Relaxed structures from a DFT study of these cases:
- MoO2Cl2 adsorbed on a full inhibitor layer of butyl(dimethylamino)dimethylsilane (bound by SiMe2(nBu)(NMe2) + H* → SiC6H15* + C2H7N; 2.1 per nm²) on amorphous SiO2 with 4.1 OH per nm²
- the reaction O-H* + MoO2Cl2 → O-MoO2Cl* + HCl at a full inhibitor layer of butyl(dimethylamino)dimethylsilane (bound by SiMe2(nBu)(NMe2) + H* → SiC6H15* + C2H7N; 2.1 per nm²) on amorphous SiO2 with 4.1 OH per nm²
- the reaction O-[C6H15Si]* + MoO2Cl2 → O-MoOCl2(O[C6H15Si])* at a full inhibitor layer of butyl(dimethylamino)dimethylsilane (bound by SiMe2(nBu)(NMe2) + H* → SiC6H15* + C2H7N; 2.1 per nm²) on amorphous SiO2 with 4.1 OH per nm²
- MoO2Cl2 adsorbed on a full inhibitor layer of butyl(dimethylamino)dimethylsilane (bound by SiMe2(nBu)(NMe2) + H* → SiC6H15* + C2H7N; 2.1 per nm²), less one molecule per cell, on amorphous SiO2 with 4.1 OH per nm²
- the reaction O-H* + MoO2Cl2 → O-MoO2Cl* + HCl at a full inhibitor layer of butyl(dimethylamino)dimethylsilane (bound by SiMe2(nBu)(NMe2) + H* → SiC6H15* + C2H7N; 2.1 per nm²), less one molecule per cell, on amorphous SiO2 with 4.1 OH per nm²
- the reaction O-[C6H15Si]* + MoO2Cl2 → O-MoOCl2(O[C6H15Si])* at a full inhibitor layer of butyl(dimethylamino)dimethylsilane (bound by SiMe2(nBu)(NMe2) + H* → SiC6H15* + C2H7N; 2.1 per nm²), less one molecule per cell, on amorphous SiO2 with 4.1 OH per nm²

They can include metastable forms and reference structures, such as a clean host or a free molecule. Learned potentials proposed many of the starting structures, and made any amorphous part.

A slab (C12ClH39MoO62Si31), relaxed in r2SCAN+rVV10 with the first 34 atoms held:
146
Lattice="12.0481 0 0 -0.1842 12.0409 0 0 0 27.5" pbc="T T F"
H 6.495 8.504 6
H 1.397 2.37 6.221
H 5.891 4.253 6.189
H 11.44 11.547 6.235
O 0.269 11.591 6.618
O 0.771 2.226 6.933
O 8.161 3.645 7.092
H 10.633 4.226 7.212
Si 6.606 3.958 7.436
Si 6.571 8.685 7.449
Si 0.771 0.764 7.654
O 7.192 10.182 7.743
H 2.94 4.14 7.884
Si 9.444 3.98 8.027
O 5.941 2.668 8.148
O 7.549 7.546 8.092
O 5.076 8.57 8.086
O 2.237 0.405 8.21
O 6.488 5.182 8.481
O 9.145 0.083 8.704
O 11.695 0.874 8.784
O 9.067 5.368 8.81
O 3.884 10.753 8.875
O 9.703 2.679 8.951
Si 7.654 6.183 8.968
Si 7.948 10.878 9
Si 3.326 0.06 9.347
Si 10.2 1.178 9.301
Si 4.285 9.267 9.312
O 8.806 9.659 9.647
O 2.968 8.441 9.835
O 6.863 11.426 10.101
O 5.329 9.28 10.562
O 2.308 11.819 10.685
Si 3.017 4.294 9.331
O 2.993 5.885 9.496
O 4.473 1.164 9.661
Si 5.366 2.514 9.665
O 4.389 3.747 9.992
O 1.806 3.562 10.125
O 7.321 6.453 10.526
Si 2.836 7.032 10.593
O 6.556 2.618 10.782
O 10.344 1.08 10.899
Si 9.19 9.475 11.217
O 1.39 6.829 11.301
O 11.739 3.264 11.537
O 10.668 10.024 11.48
Si 1.311 3.315 11.65
O 4.121 7.044 11.598
O 9.009 7.967 11.739
Si 7.094 11.489 11.707
O 9.065 3.157 11.848
Si 10.489 2.327 11.917
Si 4.962 8.409 11.925
O 7.982 0.851 12.032
Si 7.601 2.413 12.004
Si 7.662 7.086 11.97
Si 2.009 0.295 12.137
O 8.154 10.346 12.109
O 1.968 1.929 12.211
O 0.315 11.832 12.343
O 6.407 7.978 12.511
O 1.708 4.595 12.587
O 5.853 11.361 12.731
Si 1.163 6.129 12.758
Si 11.432 10.602 12.779
O 3.988 9.282 12.867
O 7.961 5.973 13.08
O 0.281 9.367 13.291
O 2.741 11.629 13.271
O 10.78 1.798 13.404
O 11.712 6.101 13.381
O 7.067 2.758 13.487
H 9.321 3.89 13.595
H 3.979 3.706 13.731
O 1.937 7.181 13.745
O 10.36 11.226 13.856
Si 3.366 10.296 13.974
H 7.901 10.219 14.259
Si 1.144 8.49 14.355
Si 5.955 11.312 14.391
Si 10.277 0.689 14.458
O 9.292 4.227 14.5
Si 8.577 5.683 14.556
O 8.759 1.046 14.815
H 4.177 2.303 14.791
C 3.94 3.369 14.769
Si 7.368 1.912 14.877
H 1.807 3.073 14.855
Si 11.309 6.495 14.941
O 9.714 6.784 14.941
O 2.274 9.511 14.889
O 7.153 10.333 14.856
O 4.559 10.738 14.948
O 6.243 0.76 14.975
H 5.531 8.007 14.983
H 4.549 6.547 15.2
H 4.733 3.887 15.315
H 2.317 4.691 15.282
C 2.58 3.632 15.397
O 0.052 7.868 15.367
O 7.437 5.642 15.684
C 5.123 7.317 15.724
O 11.181 0.806 15.809
O 11.75 5.338 15.946
H 7.374 3.793 16.072
O 7.247 2.837 16.175
H 4.436 7.887 16.355
Si 6.51 6.591 16.721
H 7.969 8.586 16.658
H 0.416 2.722 16.89
C 2.519 3.249 16.87
O 1.662 0.037 17.024
H 2.89 2.226 16.987
O 11.513 10.291 17.027
H 2.397 6.392 17.083
Mo 11.859 11.927 17.184
H 3.204 3.889 17.439
C 7.609 7.907 17.433
C 1.108 3.362 17.457
H 5.386 4.579 17.489
Si 0.337 5.065 17.46
C 1.611 6.37 17.843
H 1.163 7.365 17.891
H 8.476 7.47 17.933
C 5.92 5.384 18.011
H 7.871 4.461 18.192
H 7.064 8.507 18.167
H 10.228 4.353 18.425
H 1.097 2.995 18.49
H 10.457 6.091 18.63
C 10.965 5.124 18.662
H 5.176 5.863 18.659
C 7.05 4.776 18.847
H 2.088 6.163 18.805
H 6.167 2.833 18.995
Cl 11.349 0.566 19.227
H 7.476 5.539 19.51
H 8.551 2.601 19.724
C 6.617 3.569 19.669
H 11.3 4.958 19.689
C 7.778 2.935 20.422
H 5.831 3.871 20.371
H 7.46 2.068 21.003
H 8.24 3.648 21.108

A slab (C12H40O60Si31), relaxed in r2SCAN+rVV10 with the first 34 atoms held:
143
Lattice="12.0481 0 0 -0.1842 12.0409 0 0 0 30" pbc="T T F"
H 6.495 8.504 6
H 1.397 2.37 6.221
H 5.891 4.253 6.189
H 11.44 11.547 6.235
O 0.269 11.591 6.618
O 0.771 2.226 6.933
O 8.161 3.645 7.092
H 10.633 4.226 7.212
Si 6.606 3.958 7.436
Si 6.571 8.685 7.449
Si 0.771 0.764 7.654
O 7.192 10.182 7.744
H 2.94 4.14 7.884
Si 9.444 3.98 8.027
O 5.941 2.668 8.148
O 7.549 7.546 8.092
O 5.076 8.57 8.086
O 2.237 0.405 8.21
O 6.488 5.182 8.481
O 9.145 0.083 8.704
O 11.695 0.874 8.784
O 9.067 5.368 8.81
O 3.884 10.753 8.875
O 9.703 2.679 8.951
Si 7.654 6.183 8.968
Si 7.948 10.878 9.001
Si 3.326 0.06 9.346
Si 10.2 1.178 9.301
Si 4.285 9.267 9.312
O 8.806 9.659 9.647
O 2.968 8.441 9.835
O 6.863 11.426 10.101
O 5.329 9.28 10.562
O 2.308 11.819 10.685
Si 3.018 4.302 9.335
O 3.02 5.897 9.481
O 4.477 1.163 9.664
Si 5.37 2.515 9.669
O 4.387 3.745 9.991
O 1.807 3.612 10.165
O 7.309 6.462 10.519
Si 2.853 7.028 10.592
O 6.558 2.639 10.79
O 10.357 1.09 10.9
Si 9.193 9.474 11.213
O 1.422 6.797 11.319
O 10.681 10.01 11.445
O 11.75 3.262 11.579
O 4.136 7.046 11.598
Si 1.32 3.325 11.687
O 9.01 7.965 11.736
Si 7.103 11.494 11.707
Si 10.498 2.32 11.941
O 9.082 3.163 11.872
Si 4.974 8.412 11.927
O 7.998 0.858 11.986
Si 7.618 2.417 12
Si 7.663 7.086 11.961
Si 2.009 0.301 12.13
O 8.161 10.347 12.109
O 1.989 1.932 12.213
O 0.31 11.848 12.315
O 6.414 7.979 12.52
O 1.707 4.58 12.666
Si 11.462 10.586 12.733
O 5.872 11.388 12.75
Si 1.177 6.123 12.785
O 4.007 9.276 12.884
O 7.954 5.948 13.048
O 0.359 9.361 13.192
O 2.74 11.617 13.247
O 10.78 1.772 13.426
O 11.705 6.148 13.361
O 7.095 2.721 13.5
H 9.325 3.901 13.77
O 1.944 7.173 13.779
O 10.393 11.16 13.831
H 4.87 5.437 13.893
Si 3.367 10.303 13.968
Si 1.155 8.509 14.323
H 7.864 10.192 14.293
Si 5.943 11.328 14.412
Si 10.304 0.616 14.452
O 9.228 4.31 14.639
Si 8.512 5.778 14.565
O 8.741 0.903 14.714
H 3.07 2.054 14.717
H 5.015 3.94 14.824
Si 7.414 1.838 14.861
C 4.753 4.997 14.889
Si 11.264 6.58 14.896
O 9.673 6.88 14.871
O 2.272 9.525 14.887
O 7.122 10.338 14.889
O 6.213 0.778 15.019
O 4.536 10.77 14.954
H 3.692 5.062 15.146
H 5.407 8.156 15.185
O 0.007 7.961 15.321
H 0.726 2.752 15.394
H 2.262 0.832 15.705
C 2.66 1.85 15.707
O 7.377 5.868 15.671
O 11.185 0.786 15.795
O 11.696 5.438 15.919
H 1.942 3.866 15.969
C 1.57 2.842 16.084
H 8.043 3.516 16.09
Si 5.774 5.919 16.143
O 7.443 2.764 16.173
C 5.268 7.703 16.168
H 3.488 1.875 16.419
H 4.214 7.808 16.44
H 11.086 0.142 16.497
H 5.858 8.291 16.875
H 5.276 3.15 17.189
H 11.003 2.954 17.257
C 1.076 2.632 17.514
Si 11.819 5.208 17.562
H 2.207 5.661 17.578
H 0.941 1.557 17.68
C 11.825 3.37 17.853
H 3.899 3.982 17.881
C 5.718 5.156 17.857
C 4.978 3.823 17.996
H 9.4 5.518 18.007
H 1.291 7.114 17.989
C 1.343 6.032 18.135
H 10.253 7.057 18.098
H 1.866 2.941 18.208
H 6.762 5.017 18.165
C 10.323 5.995 18.348
H 4.924 1.11 18.603
H 5.303 5.887 18.561
H 11.558 3.194 18.902
H 1.53 5.846 19.196
C 5.255 3.125 19.323
H 3.508 1.832 19.36
C 4.595 1.756 19.421
H 6.34 3.015 19.431
H 10.353 5.914 19.437
H 4.928 3.764 20.151
H 4.841 1.257 20.361

A slab (C12H40O60Si31), relaxed in r2SCAN+rVV10 with the first 34 atoms held:
143
Lattice="12.0481 0 0 -0.1842 12.0409 0 0 0 30" pbc="T T F"
H 6.495 8.504 6
H 1.397 2.37 6.221
H 5.891 4.253 6.189
H 11.44 11.547 6.236
O 0.269 11.591 6.618
O 0.771 2.226 6.933
O 8.161 3.645 7.092
H 10.633 4.226 7.212
Si 6.606 3.958 7.436
Si 6.571 8.685 7.449
Si 0.771 0.764 7.654
O 7.192 10.182 7.744
H 2.94 4.14 7.884
Si 9.444 3.98 8.027
O 5.941 2.668 8.148
O 7.549 7.546 8.092
O 5.076 8.57 8.086
O 2.237 0.405 8.21
O 6.488 5.182 8.481
O 9.145 0.083 8.704
O 11.695 0.874 8.784
O 9.067 5.368 8.81
O 3.884 10.753 8.875
O 9.703 2.679 8.951
Si 7.654 6.183 8.968
Si 7.948 10.878 9.001
Si 3.326 0.06 9.346
Si 10.2 1.178 9.301
Si 4.285 9.267 9.312
O 8.806 9.659 9.647
O 2.968 8.441 9.835
O 6.863 11.426 10.101
O 5.329 9.28 10.562
O 2.308 11.819 10.685
Si 3.018 4.296 9.333
O 3.018 5.892 9.466
O 4.475 1.163 9.664
Si 5.368 2.514 9.664
O 4.388 3.745 9.992
O 1.811 3.594 10.161
O 7.315 6.46 10.522
Si 2.853 7.022 10.578
O 6.565 2.633 10.77
O 10.343 1.083 10.901
Si 9.186 9.482 11.221
O 1.415 6.789 11.289
O 10.658 10.039 11.496
O 11.749 3.246 11.569
O 4.138 7.033 11.583
Si 1.319 3.312 11.683
O 9.009 7.97 11.738
Si 7.087 11.491 11.707
Si 10.491 2.314 11.942
O 9.071 3.156 11.87
Si 4.969 8.401 11.919
O 7.969 0.857 12.018
Si 7.601 2.421 11.997
Si 7.664 7.087 11.965
Si 2.008 0.29 12.135
O 8.145 10.348 12.112
O 1.988 1.924 12.228
O 0.312 11.839 12.345
O 6.408 7.974 12.517
O 1.708 4.577 12.65
O 5.842 11.361 12.726
Si 1.172 6.12 12.755
Si 11.425 10.614 12.796
O 3.989 9.259 12.867
O 7.957 5.96 13.061
O 11.702 6.141 13.33
O 0.281 9.371 13.289
O 2.737 11.606 13.26
O 10.769 1.782 13.429
O 7.038 2.767 13.471
H 9.286 3.875 13.683
O 1.938 7.177 13.74
O 10.383 11.231 13.897
H 5.057 5.08 13.96
Si 3.362 10.277 13.964
Si 1.138 8.481 14.344
H 7.887 10.244 14.293
Si 5.931 11.331 14.386
Si 10.252 0.689 14.512
O 9.211 4.24 14.575
Si 8.53 5.722 14.564
O 8.699 1.026 14.749
Si 7.33 1.899 14.848
O 6.158 0.796 14.948
Si 11.292 6.498 14.894
O 9.703 6.798 14.911
O 2.274 9.493 14.886
O 7.139 10.388 14.881
O 4.543 10.735 14.943
C 4.747 4.932 15
H 5.399 8.075 15.032
H 3.199 1.82 15.06
H 3.708 5.265 15.073
H 4.78 3.861 15.211
H 0.82 2.653 15.264
O 0.046 7.857 15.362
H 1.562 0.074 15.604
H 2.035 3.864 15.555
O 7.408 5.797 15.688
O 11.746 5.293 15.83
O 10.967 0.866 15.945
C 2.692 1.878 16.029
C 1.603 2.951 15.972
H 11.883 0.601 16.067
C 5.332 7.716 16.06
O 7.209 2.802 16.169
H 7.784 3.573 16.215
Si 5.812 5.928 16.16
C 2.181 0.495 16.407
H 4.302 7.867 16.394
H 2.814 11.831 16.557
H 5.98 8.355 16.663
H 3.458 2.184 16.75
H 9.816 3.157 17.118
H 1.599 0.511 17.333
C 0.983 3.265 17.341
Si 11.764 4.646 17.355
H 9.303 4.782 17.636
H 0.503 2.375 17.761
C 10.065 4.006 17.757
H 4.04 4.064 17.921
C 5.795 5.317 17.924
H 1.786 3.529 18.038
H 6.472 4.459 18
H 1.201 6.379 18.318
H 3.701 5.724 18.369
C 4.432 4.913 18.492
C 0.195 6.008 18.533
H 6.235 6.107 18.549
H 11.556 6.855 18.46
H 10.019 3.663 18.795
H 0.182 5.659 19.568
H 2.887 3.093 20.042
C 4.507 4.534 19.969
H 5.284 3.772 20.095
H 2.389 4.749 20.39
C 3.19 4.02 20.534
H 4.842 5.406 20.541
H 3.266 3.817 21.604

A slab (C12Cl2H40MoO62Si31), relaxed in r2SCAN+rVV10 with the first 34 atoms held:
148
Lattice="12.0481 0 0 -0.1842 12.0409 0 0 0 27.5" pbc="T T F"
H 6.495 8.504 6
H 1.397 2.37 6.221
H 5.891 4.253 6.189
H 11.44 11.547 6.235
O 0.269 11.591 6.618
O 0.771 2.226 6.933
O 8.161 3.645 7.092
H 10.633 4.226 7.212
Si 6.606 3.958 7.436
Si 6.571 8.685 7.449
Si 0.771 0.764 7.654
O 7.192 10.182 7.743
H 2.94 4.14 7.884
Si 9.444 3.98 8.027
O 5.941 2.668 8.148
O 7.549 7.546 8.092
O 5.076 8.57 8.086
O 2.237 0.405 8.21
O 6.488 5.182 8.481
O 9.145 0.083 8.704
O 11.695 0.874 8.784
O 9.067 5.368 8.81
O 3.884 10.753 8.875
O 9.703 2.679 8.951
Si 7.654 6.183 8.968
Si 7.948 10.878 9
Si 3.326 0.06 9.347
Si 10.2 1.178 9.301
Si 4.285 9.267 9.312
O 8.806 9.659 9.647
O 2.968 8.441 9.835
O 6.863 11.426 10.101
O 5.329 9.28 10.562
O 2.308 11.819 10.685
Si 3.024 4.287 9.325
O 3.028 5.885 9.457
O 4.476 1.161 9.662
Si 5.371 2.512 9.67
O 4.394 3.746 9.991
O 1.815 3.558 10.122
O 7.342 6.423 10.543
Si 2.841 7.015 10.563
O 6.545 2.623 10.798
O 10.359 1.112 10.904
O 1.387 6.759 11.244
Si 9.193 9.489 11.211
O 10.678 10.023 11.443
O 11.764 3.283 11.557
O 4.115 7.034 11.585
Si 1.335 3.297 11.651
O 9.022 7.978 11.719
Si 7.095 11.509 11.706
O 9.061 3.19 11.774
Si 10.478 2.377 11.924
Si 4.962 8.396 11.915
O 7.974 0.869 12.034
Si 7.627 2.446 11.999
Si 7.685 7.096 11.967
Si 2.001 0.277 12.135
O 8.134 10.339 12.107
O 1.98 1.906 12.208
O 0.315 11.81 12.335
O 6.403 7.96 12.5
O 1.808 4.56 12.584
Si 1.198 6.072 12.71
O 5.846 11.37 12.731
Si 11.394 10.612 12.767
O 4.007 9.247 12.897
O 8.046 6.084 13.171
O 2.721 11.581 13.261
O 10.74 1.861 13.42
O 11.767 5.941 13.366
O 0.172 9.355 13.357
O 7.124 2.794 13.5
O 1.906 7.198 13.658
O 10.284 11.269 13.744
Si 3.331 10.256 13.973
H 7.701 10.077 14.093
H 3.776 2.458 14.16
Si 1.072 8.438 14.341
Si 10.283 0.696 14.446
Si 5.89 11.36 14.384
Si 8.375 6.435 14.726
O 8.744 1.006 14.799
O 7.122 10.365 14.818
Si 7.399 1.909 14.867
O 2.232 9.451 14.871
O 6.228 0.794 14.973
Si 11.466 6.202 14.965
H 3.915 7.027 15.018
O 8.15 8.012 15.028
O 4.51 10.756 14.95
O 9.874 6.076 15.138
H 1.497 2.18 15.225
C 3.645 2.369 15.241
O 0.032 7.689 15.342
H 2.065 3.828 15.357
H 3.832 1.331 15.518
H 6.452 5.623 15.497
H 4.504 5.477 15.636
O 11.251 0.808 15.734
C 2.265 2.808 15.693
H 4.429 2.964 15.722
O 7.395 5.522 15.67
O 0.097 5.113 15.912
C 3.992 6.405 15.91
H 7.474 3.82 16.034
O 7.369 2.859 16.153
H 2.974 6.102 16.176
H 11.097 0.132 16.404
O 5.962 8.3 16.547
Cl 9.795 10.024 16.54
Mo 7.693 8.914 16.666
C 2.124 2.717 17.21
H 0.019 2.255 17.255
Si 4.782 7.358 17.31
H 3.15 9.209 17.33
H 9.656 3.954 17.393
H 2.456 1.721 17.527
H 5.085 4.385 17.535
Si -0.023 4.661 17.521
C 0.703 2.965 17.727
H 2.827 3.418 17.673
O 8.24 7.88 17.847
Cl 6.927 10.758 17.852
C 10.231 4.643 18.018
H 9.767 5.63 17.954
C 3.63 8.587 18.087
H 5.56 2.044 18.265
H 1.996 5.846 18.325
H 6.713 6.214 18.266
H 0.61 6.943 18.261
C 0.923 5.926 18.511
C 5.649 6.231 18.527
C 5.144 4.783 18.555
H 2.854 8.082 18.665
H 0.659 2.756 18.805
H 4.187 9.241 18.761
H 4.121 4.744 18.949
H 7.055 3.915 18.976
H 10.135 4.301 19.052
C 5.559 2.401 19.297
C 6.033 3.846 19.364
H 5.606 6.671 19.529
H 0.764 5.779 19.582
H 4.541 2.3 19.685
H 6.205 1.74 19.877
H 6.072 4.189 20.404
